Relaxed surfaces of Ti2Be3Cu (P63/mmc)

Miller indices refer to the conventional cell with roughly a = 4.6 Å, c = 7.6 Å. A slab's termination, or an adsorbate's site, needn't be the most stable one. Unless it was free, the lattice is the bulk crystal's, which may come from another functional.

A (10-10) slab (18 Be, 6 Cu and 12 Ti atoms, net moment 14.8 μB), relaxed in r2SCAN:
36
Lattice="4.6339 0 0 0 7.5014 0 0 0 25.4258" pbc="T T F"
Ti 0 4.285 7.489
Ti 0 6.967 7.489
Be 2.317 5.626 7.553
Be 1.156 1.875 8.168
Be 3.478 1.875 8.168
Cu 2.317 0.03 8.659
Cu 2.317 3.721 8.659
Be 1.13 5.626 9.408
Be 3.504 5.626 9.408
Ti 0 0.457 10.024
Ti 0 3.294 10.024
Be 2.317 1.875 10.1
Ti 2.317 4.239 11.355
Be 0 5.626 11.372
Ti 2.317 7.013 11.355
Be 1.173 1.875 12.047
Be 3.461 1.875 12.047
Cu 0 0 12.713
Cu 0 3.751 12.713
Be 1.173 5.626 13.379
Be 3.461 5.626 13.379
Ti 2.317 0.488 14.071
Be 0 1.875 14.053
Ti 2.317 3.262 14.071
Be 2.317 5.626 15.326
Ti 0 4.207 15.402
Ti 0 7.045 15.402
Be 1.13 1.875 16.018
Be 3.504 1.875 16.018
Cu 2.317 3.781 16.767
Cu 2.317 7.471 16.767
Be 1.156 5.626 17.258
Be 3.478 5.626 17.258
Ti 0 0.535 17.936
Be 2.317 1.875 17.873
Ti 0 3.216 17.936

A (0001) slab (12 Be, 4 Cu and 8 Ti atoms, net moment 11 μB), relaxed in r2SCAN with the first 8 atoms held:
24
Lattice="4.6339 0 0 -2.317 4.0131 0 0 0 28.3128" pbc="T T F"
Ti 2.317 1.338 12.491
Cu 0 0 12.976
Ti 0 2.675 13.461
Be 1.169 0.675 14.851
Be 3.465 0.675 14.851
Be 2.317 2.663 14.851
Ti 0 2.675 16.241
Cu 0 0 16.727
Be 1.16 0.67 7.476
Be 3.473 0.67 7.476
Be 2.317 2.673 7.476
Ti 0 2.675 8.685
Cu 0 0 9.254
Ti 2.317 1.338 9.688
Be 0 1.356 11.1
Be -1.143 3.335 11.1
Be 1.143 3.335 11.1
Ti 2.317 1.338 17.225
Be 0 1.37 18.606
Be -1.13 3.328 18.606
Be 1.13 3.328 18.606
Ti 2.317 1.338 19.929
Cu 0 0 20.474
Ti 0 2.675 20.902

A (20-21) slab (36 Be, 12 Cu and 24 Ti atoms, net moment 32.5 μB), relaxed in r2SCAN with the first 26 atoms held:
72
Lattice="4.6339 0 0 2.317 15.5303 0 0 0 25.8819" pbc="T T F"
Ti 4.634 6.086 10.778
Cu 2.317 2.586 11.227
Ti 2.317 14.616 11.675
Be 2.317 0.426 12.046
Be 3.486 8.196 12.029
Be 5.782 8.196 12.029
Ti 4.634 10.647 11.998
Cu 2.317 6.21 12.196
Be 2.317 11.993 12.346
Ti 4.634 1.772 12.394
Be 1.148 4.224 12.363
Be 3.486 4.224 12.363
Ti 4.634 13.333 12.717
Cu 2.317 9.833 13.165
Ti 4.634 6.333 13.614
Ti 2.317 2.364 13.937
Be 2.317 7.673 13.985
Be 3.486 15.442 13.967
Be 5.782 15.442 13.967
Cu 2.317 13.456 14.134
Be 4.634 3.71 14.284
Ti 4.634 9.018 14.332
Be 3.486 11.47 14.302
Be 5.782 11.47 14.302
Ti 2.317 5.05 14.655
Cu 4.634 1.549 15.104
Cu 4.634 3.527 7.519
Ti 2.317 0.085 7.844
Ti 2.317 11.733 8.191
Be 4.634 1.361 8.255
Cu 4.634 7.239 8.404
Be 3.485 9.242 8.363
Be 5.782 9.242 8.363
Ti 2.317 2.742 8.527
Be 1.156 5.223 8.585
Be 3.478 5.223 8.585
Be 4.634 13.054 8.596
Ti 2.317 14.358 8.895
Cu 4.634 10.918 9.23
Ti 2.317 7.331 9.689
Be 1.157 0.932 10.088
Be 3.477 0.932 10.088
Ti 4.634 3.357 10.064
Be 4.634 8.723 10.167
Cu 4.634 14.498 10.298
Be 2.317 4.728 10.411
Ti 2.317 10.096 10.43
Be 3.455 12.507 10.446
Be 5.813 12.507 10.446
Ti 4.634 13.591 15.568
Be 1.177 7.158 15.885
Be 3.457 7.158 15.885
Ti 2.317 9.571 15.899
Be 2.317 14.951 15.916
Cu 4.634 5.162 16.035
Be 1.153 3.194 16.239
Be 3.481 3.194 16.239
Be 4.634 10.947 16.164
Ti 2.317 0.794 16.281
Ti 2.317 12.33 16.642
Cu 4.634 8.75 17.099
Ti 2.317 5.309 17.441
Be 4.634 6.615 17.734
Be 3.493 14.45 17.695
Be 5.775 14.45 17.695
Ti 4.634 1.371 17.81
Cu 4.634 12.436 17.933
Be 2.317 2.758 18.041
Be 3.486 10.426 17.969
Be 5.781 10.426 17.969
Ti 2.317 7.93 18.138
Ti 4.634 4.051 18.483

A (10-11) slab (36 Be, 12 Cu and 24 Ti atoms, net moment 31 μB), relaxed in r2SCAN:
72
Lattice="4.6339 0 0 0 17.0148 0 0 0 25.3156" pbc="T T F"
Cu 0 16.872 7.496
Be 1.163 1.841 7.827
Be 3.471 1.841 7.827
Be 1.149 10.488 7.902
Be 3.485 10.488 7.902
Ti 2.317 4.346 8.219
Ti 0 12.988 8.246
Ti 0 8.265 8.72
Ti 2.317 16.709 8.747
Be 0 5.556 8.903
Cu 0 3.304 9.027
Be 2.317 14.117 8.961
Cu 2.317 11.886 9.077
Be 2.317 9.478 9.426
Be 0 0.961 9.503
Ti 2.317 6.779 9.489
Ti 0 15.276 9.606
Ti 2.317 2.245 10.033
Ti 0 10.774 10.051
Be 1.179 4.624 10.567
Be 3.455 4.624 10.567
Be 1.139 13.147 10.634
Be 3.495 13.147 10.634
Cu 0 6.627 10.884
Cu 2.317 15.121 10.977
Be 1.169 8.593 11.147
Be 3.465 8.593 11.147
Be 1.151 0.07 11.203
Be 3.483 0.07 11.203
Ti 0 2.474 11.672
Ti 2.317 10.982 11.689
Be 2.317 3.699 12.296
Ti 2.317 6.427 12.258
Be 0 12.199 12.357
Ti 0 14.912 12.352
Cu 2.317 1.414 12.658
Cu 0 9.922 12.658
Ti 0 4.931 12.964
Be 0 7.644 12.959
Be 2.317 16.144 13.019
Ti 2.317 13.416 13.057
Ti 0 0.355 13.644
Ti 2.317 8.861 13.627
Be 1.151 2.759 14.112
Be 3.483 2.759 14.112
Be 1.169 11.251 14.168
Be 3.465 11.251 14.168
Cu 2.317 4.722 14.339
Cu 0 13.216 14.431
Be 1.139 6.696 14.682
Be 3.495 6.696 14.682
Be 1.179 15.219 14.748
Be 3.455 15.219 14.748
Ti 2.317 0.584 15.282
Ti 0 9.07 15.265
Ti 0 4.567 15.709
Be 0 1.867 15.812
Ti 2.317 13.064 15.827
Be 2.317 10.366 15.89
Cu 2.317 7.958 16.239
Cu 0 16.539 16.289
Be 2.317 5.726 16.355
Be 0 14.287 16.413
Ti 2.317 3.134 16.568
Ti 0 11.579 16.595
Ti 0 6.855 17.07
Ti 2.317 15.497 17.097
Be 1.149 9.355 17.414
Be 3.485 9.355 17.414
Be 1.163 0.987 17.489
Be 3.471 0.987 17.489
Cu 0 2.971 17.82

A (11-22) slab (36 Be, 12 Cu and 24 Ti atoms, net moment 31.2 μB), relaxed in r2SCAN:
72
Lattice="8.0262 0 0 0 8.8173 0 0 0 26.5271" pbc="T T F"
Be 2.72 0.342 7.636
Ti 6.649 1.568 8.167
Ti 5.364 5.984 8.161
Cu 4.001 1.971 8.378
Cu 8.024 6.358 8.42
Be 4.649 8.547 8.443
Be 0.719 8.572 8.425
Be 3.383 4.126 8.478
Be 7.337 4.158 8.514
Ti 1.308 2.408 8.555
Ti 2.698 6.749 8.575
Be 5.382 3.569 9.324
Be 6.657 8.004 9.291
Ti 2.661 0.325 10.054
Ti 1.337 4.737 10.056
Cu 8.018 0.749 10.306
Be 7.363 2.938 10.296
Cu 4.018 5.166 10.322
Be 4.684 7.357 10.297
Be 3.323 2.954 10.364
Be 0.694 7.368 10.355
Ti 5.373 1.18 10.538
Ti 6.655 5.595 10.537
Be 1.348 2.34 11.289
Be 2.663 6.751 11.292
Ti 5.357 3.542 12.025
Ti 6.69 7.945 12.017
Be 3.342 1.743 12.267
Be 7.352 1.732 12.288
Cu 8.02 3.946 12.275
Be 4.688 6.145 12.3
Be 0.666 6.153 12.264
Cu 4.02 8.354 12.278
Ti 2.671 4.364 12.541
Ti 1.342 8.772 12.543
Be 5.367 1.131 13.263
Be 6.672 5.545 13.264
Ti 1.342 2.311 13.986
Ti 2.671 6.721 13.984
Be 7.351 0.531 14.227
Be 4.687 4.944 14.239
Cu 8.019 7.139 14.249
Be 3.347 0.523 14.263
Cu 4.019 2.73 14.252
Be 0.671 4.933 14.26
Ti 6.682 3.134 14.502
Ti 5.35 7.547 14.51
Be 2.665 4.335 15.238
Be 1.35 8.742 15.235
Ti 5.385 1.08 15.99
Ti 6.666 5.496 15.989
Cu 8.021 1.51 16.205
Be 0.691 3.721 16.163
Be 4.677 3.738 16.231
Cu 4.022 5.927 16.221
Be 3.319 8.125 16.172
Be 7.356 8.136 16.23
Ti 2.676 1.939 16.471
Ti 1.352 6.35 16.473
Be 6.657 3.106 17.203
Be 5.382 7.489 17.236
Be 0.63 2.55 18.049
Be 4.702 2.517 18.013
Ti 2.705 4.268 17.972
Ti 1.315 8.744 17.952
Cu 4.016 0.318 18.107
Cu 0.013 4.705 18.149
Be 3.294 6.92 18.102
Be 7.39 6.946 18.084
Ti 6.675 0.691 18.366
Ti 5.391 5.108 18.36
Be 1.293 6.334 18.891

A (20-21) slab (72 Be, 24 Cu and 48 Ti atoms, net moment 64.6 μB), relaxed in r2SCAN:
144
Lattice="4.6339 0 0 0 31.0606 0 0 0 26.3304" pbc="T T F"
Cu 0 3.511 7.51
Ti 2.317 0.078 7.854
Ti 0 15.609 7.856
Ti 2.317 11.755 8.197
Ti 0 27.272 8.2
Be 0 1.351 8.259
Be 2.317 16.907 8.293
Cu 0 7.246 8.379
Be 1.149 9.257 8.355
Be 3.485 9.257 8.355
Cu 2.317 22.762 8.385
Be 1.171 24.776 8.356
Be 3.463 24.776 8.356
Ti 2.317 2.733 8.526
Ti 0 18.29 8.521
Be 1.156 5.217 8.561
Be 3.478 5.217 8.561
Be 0 13.062 8.611
Be 1.175 20.742 8.625
Be 3.459 20.742 8.625
Be 2.317 28.589 8.611
Ti 2.317 14.364 8.906
Ti 0 29.888 8.916
Cu 0 10.928 9.233
Cu 2.317 26.452 9.234
Ti 2.317 7.333 9.668
Ti 0 22.869 9.67
Ti 2.317 18.87 10.042
Be 1.158 0.928 10.096
Be 3.476 0.928 10.096
Ti 0 3.35 10.054
Be 1.153 16.472 10.099
Be 3.481 16.472 10.099
Be 0 8.727 10.153
Be 2.317 24.252 10.158
Cu 0 14.511 10.316
Cu 2.317 30.03 10.321
Be 2.317 4.724 10.394
Ti 2.317 10.105 10.426
Be 0 20.234 10.405
Ti 0 25.63 10.431
Be 1.178 12.519 10.459
Be 3.456 12.519 10.459
Be 1.138 28.041 10.461
Be 3.495 28.041 10.461
Ti 0 6.08 10.734
Ti 2.317 21.603 10.744
Cu 2.317 2.577 11.233
Cu 0 18.104 11.24
Ti 2.317 14.628 11.694
Ti 0 30.154 11.7
Be 1.153 8.197 12.005
Be 3.481 8.197 12.005
Ti 0 10.659 11.986
Be 1.164 23.725 12.01
Be 3.469 23.725 12.01
Ti 2.317 26.187 11.989
Be 2.317 0.44 12.076
Be 0 15.969 12.076
Cu 2.317 6.212 12.17
Cu 0 21.737 12.168
Be 1.145 4.222 12.345
Be 3.489 4.222 12.345
Ti 0 1.765 12.391
Be 2.317 12.004 12.36
Ti 2.317 17.296 12.391
Be 1.173 19.747 12.351
Be 3.461 19.747 12.351
Be 0 27.529 12.362
Ti 0 13.342 12.739
Ti 2.317 28.865 12.741
Cu 2.317 9.834 13.164
Cu 0 25.362 13.167
Ti 0 6.331 13.589
Ti 2.317 21.854 13.591
Ti 2.317 2.371 13.939
Ti 0 17.9 13.939
Be 2.317 7.667 13.969
Be 1.144 15.449 13.979
Be 3.49 15.449 13.979
Be 0 23.193 13.97
Be 1.172 30.974 13.986
Be 3.462 30.974 13.986
Cu 2.317 13.46 14.162
Cu 0 28.984 14.16
Be 0 3.696 14.254
Ti 0 9.01 14.341
Be 1.152 11.471 14.32
Be 3.481 11.471 14.32
Be 2.317 19.227 14.254
Ti 2.317 24.537 14.344
Be 1.164 26.999 14.325
Be 3.47 26.999 14.325
Ti 2.317 5.043 14.631
Ti 0 20.568 14.636
Cu 0 1.559 15.097
Cu 2.317 17.092 15.09
Ti 0 13.593 15.586
Ti 2.317 29.116 15.597
Be 1.179 7.155 15.87
Be 3.455 7.155 15.87
Ti 2.317 9.566 15.9
Be 2.317 14.962 15.926
Be 1.139 22.677 15.871
Be 3.495 22.677 15.871
Ti 0 25.091 15.904
Be 0 30.472 15.936
Cu 0 5.166 16.01
Cu 2.317 20.686 16.015
Be 1.159 3.208 16.235
Be 3.475 3.208 16.235
Be 0 10.944 16.172
Be 1.164 18.724 16.231
Be 3.47 18.724 16.231
Be 2.317 26.469 16.178
Ti 2.317 0.785 16.276
Ti 0 16.327 16.289
Ti 2.317 12.327 16.66
Ti 0 27.863 16.662
Cu 0 8.744 17.097
Cu 2.317 24.268 17.097
Ti 2.317 5.308 17.414
Ti 0 20.832 17.424
Be 0 6.607 17.719
Be 1.142 14.454 17.706
Be 3.492 14.454 17.706
Be 2.317 22.134 17.719
Ti 0 1.403 17.804
Ti 2.317 16.906 17.81
Be 1.161 29.98 17.769
Be 3.473 29.98 17.769
Cu 0 12.434 17.946
Be 1.146 10.42 17.975
Be 3.488 10.42 17.975
Be 0 18.29 18.038
Be 1.168 25.939 17.975
Be 3.466 25.939 17.975
Cu 2.317 27.95 17.952
Be 2.317 2.784 18.071
Ti 2.317 7.924 18.13
Ti 0 23.441 18.134
Ti 0 4.057 18.476
Ti 2.317 19.588 18.475
Cu 2.317 0.625 18.821
